Relaxed surfaces of AlW3 (P4/nmm)

Miller indices refer to the conventional cell with roughly a = 3.2 Å, c = 12.2 Å. A slab's termination, or an adsorbate's site, needn't be the most stable one. Unless it was free, the lattice is the bulk crystal's, which may come from another functional.

A (001) slab (2 Al and 6 W atoms), relaxed in PBEsol:
8
Lattice="3.1765 0 0 0 3.1765 0 0 0 25.4493" pbc="T T F"
Al 2.382 2.382 7.466
W 0.794 0.794 8.861
W 2.382 2.382 10.361
W 0.794 0.794 11.98
W 2.382 2.382 13.469
W 0.794 0.794 15.088
W 2.382 2.382 16.588
Al 0.794 0.794 17.983
